Relaxed surfaces of CaB2C2 (P4/mbm)

Miller indices refer to the conventional cell with roughly a = 5.3 Å, c = 3.7 Å. A slab's termination, or an adsorbate's site, needn't be the most stable one. Unless it was free, the lattice is the bulk crystal's, which may come from another functional.

A (001) slab (12 B, 12 C and 6 Ca atoms), relaxed in RPBE:
30
Lattice="5.3896 0 0 0 5.3896 0 0 0 26.4838" pbc="T T F"
Ca 2.695 2.695 7.913
B 3.466 0.731 9.396
C 1.842 0.86 9.406
C 4.53 1.842 9.406
B 0.731 1.924 9.396
C 0.86 3.548 9.406
B 4.659 3.466 9.396
C 3.548 4.53 9.406
B 1.924 4.659 9.396
Ca 0 0 11.263
Ca 2.695 2.695 11.374
B 3.447 0.752 13.242
C 1.838 0.857 13.242
C 4.533 1.838 13.242
B 0.752 1.943 13.242
B 4.637 3.447 13.242
C 0.857 3.551 13.242
C 3.551 4.533 13.242
B 1.943 4.637 13.242
Ca 0 0 15.11
Ca 2.695 2.695 15.221
B 3.426 0.771 17.088
C 1.835 0.853 17.078
C 4.537 1.835 17.078
B 0.771 1.964 17.088
B 4.619 3.426 17.088
C 0.853 3.554 17.078
C 3.554 4.537 17.078
B 1.964 4.619 17.088
Ca 0 0 18.571

A (001) slab with H added as an adsorbate (24 B, 24 C, 12 Ca and 1 H atoms), relaxed in RPBE with the first 38 atoms held:
61
Lattice="5.3896 5.3896 0 -5.3896 5.3896 0 0 0 26.4838" pbc="T T F"
Ca -2.695 2.695 6.663
Ca 2.695 2.695 6.663
B 0.731 1.924 8.146
B -0.731 3.466 8.146
B -3.466 4.659 8.146
B 1.924 4.659 8.146
B -1.924 6.121 8.146
B 3.466 6.121 8.146
B 0.731 7.313 8.146
B -0.731 8.855 8.146
C -0.86 1.842 8.156
C 0.86 3.548 8.156
C -1.842 4.53 8.156
C 3.548 4.53 8.156
C -3.548 6.249 8.156
C 1.842 6.249 8.156
C -0.86 7.232 8.156
C 0.86 8.937 8.156
Ca 0 0 10.013
Ca 0 5.39 10.013
Ca -2.695 2.695 10.124
Ca 2.695 2.695 10.124
C -0.857 1.838 11.992
B 0.752 1.943 11.992
B -0.752 3.447 11.992
C 0.857 3.551 11.992
C -1.838 4.533 11.992
C 3.551 4.533 11.992
B -3.447 4.637 11.992
B 1.943 4.637 11.992
B -1.943 6.142 11.992
B 3.447 6.142 11.992
C -3.551 6.246 11.992
C 1.838 6.246 11.992
C -0.857 7.228 11.992
B 0.752 7.332 11.992
B -0.752 8.837 11.992
C 0.857 8.941 11.992
Ca -5.378 5.381 13.812
Ca -0.036 5.435 13.778
Ca -2.662 2.695 13.924
Ca -2.67 8.048 13.876
C -0.873 7.203 15.742
C 0.853 8.908 15.747
C 3.544 4.503 15.775
B -3.43 4.583 15.773
B -1.985 6.137 15.811
B 3.411 6.117 15.8
C -3.576 6.205 15.781
C 1.803 6.19 15.767
B 0.748 7.319 15.758
B -0.778 8.787 15.752
C -0.867 1.803 15.934
B 0.729 1.878 15.908
C -1.82 4.512 15.87
B 1.976 4.619 15.929
B -0.817 3.375 16.087
C 0.873 3.491 16.355
Ca -0.001 10.646 17.347
H 1.161 3.225 17.408
Ca -0.083 5.503 17.385

A (001) slab with H added as an adsorbate (24 B, 24 C, 12 Ca and 1 H atoms), relaxed in RPBE with the first 38 atoms held:
61
Lattice="5.3896 5.3896 0 -5.3896 5.3896 0 0 0 26.4838" pbc="T T F"
Ca -2.695 2.695 6.663
Ca 2.695 2.695 6.663
B 0.731 1.924 8.146
B -0.731 3.466 8.146
B -3.466 4.659 8.146
B 1.924 4.659 8.146
B -1.924 6.121 8.146
B 3.466 6.121 8.146
B 0.731 7.313 8.146
B -0.731 8.855 8.146
C -0.86 1.842 8.156
C 0.86 3.548 8.156
C -1.842 4.53 8.156
C 3.548 4.53 8.156
C -3.548 6.249 8.156
C 1.842 6.249 8.156
C -0.86 7.232 8.156
C 0.86 8.937 8.156
Ca 0 0 10.013
Ca 0 5.39 10.013
Ca -2.695 2.695 10.124
Ca 2.695 2.695 10.124
C -0.857 1.838 11.992
B 0.752 1.943 11.992
B -0.752 3.447 11.992
C 0.857 3.551 11.992
C -1.838 4.533 11.992
C 3.551 4.533 11.992
B -3.447 4.637 11.992
B 1.943 4.637 11.992
B -1.943 6.142 11.992
B 3.447 6.142 11.992
C -3.551 6.246 11.992
C 1.838 6.246 11.992
C -0.857 7.228 11.992
B 0.752 7.332 11.992
B -0.752 8.837 11.992
C 0.857 8.941 11.992
Ca 0.001 5.393 13.885
Ca -0.003 10.775 13.913
Ca -2.691 8.087 14.001
Ca 2.692 8.084 14.001
C -0.85 1.835 15.768
B 0.756 1.952 15.804
B -0.775 3.428 15.83
C 0.849 3.552 15.824
C -1.839 4.54 15.827
C 3.554 4.54 15.769
B -3.438 4.633 15.806
B 1.962 4.616 15.829
B 3.437 6.146 15.803
C -3.555 6.24 15.77
B -1.963 6.164 15.831
C 1.838 6.24 15.824
C -0.85 7.228 15.828
B 0.774 7.352 15.831
B -0.757 8.828 15.806
C 0.849 8.945 15.772
Ca 0 5.39 17.386
Ca 0.001 0 17.589
H 5.375 5.389 19.654

A (001) slab (24 B, 24 C and 12 Ca atoms), relaxed in RPBE with the first 38 atoms held:
60
Lattice="5.3896 5.3896 0 -5.3896 5.3896 0 0 0 26.4838" pbc="T T F"
Ca -2.695 2.695 6.663
Ca 2.695 2.695 6.663
B 0.731 1.924 8.146
B -0.731 3.466 8.146
B -3.466 4.659 8.146
B 1.924 4.659 8.146
B -1.924 6.121 8.146
B 3.466 6.121 8.146
B 0.731 7.313 8.146
B -0.731 8.855 8.146
C -0.86 1.842 8.156
C 0.86 3.548 8.156
C -1.842 4.53 8.156
C 3.548 4.53 8.156
C -3.548 6.249 8.156
C 1.842 6.249 8.156
C -0.86 7.232 8.156
C 0.86 8.937 8.156
Ca 0 0 10.013
Ca 0 5.39 10.013
Ca -2.695 2.695 10.124
Ca 2.695 2.695 10.124
C -0.857 1.838 11.992
B 0.752 1.943 11.992
B -0.752 3.447 11.992
C 0.857 3.551 11.992
C -1.838 4.533 11.992
C 3.551 4.533 11.992
B -3.447 4.637 11.992
B 1.943 4.637 11.992
B -1.943 6.142 11.992
B 3.447 6.142 11.992
C -3.551 6.246 11.992
C 1.838 6.246 11.992
C -0.857 7.228 11.992
B 0.752 7.332 11.992
B -0.752 8.837 11.992
C 0.857 8.941 11.992
Ca -0.001 0 13.858
Ca -0.001 5.389 13.858
Ca 2.695 2.696 13.973
Ca 2.693 8.084 13.972
C -0.854 1.834 15.829
B 0.771 1.963 15.84
B -0.773 3.424 15.84
C 0.852 3.553 15.833
C -1.836 4.536 15.83
C 3.553 4.536 15.831
B -3.427 4.618 15.84
B 1.963 4.617 15.841
C -3.555 6.242 15.831
B -1.965 6.16 15.839
C 1.834 6.241 15.831
B 3.424 6.16 15.839
C -0.854 7.224 15.832
B 0.77 7.353 15.841
B -0.773 8.814 15.84
C 0.851 8.943 15.831
Ca -0.003 5.389 17.318
Ca 5.388 5.389 17.319
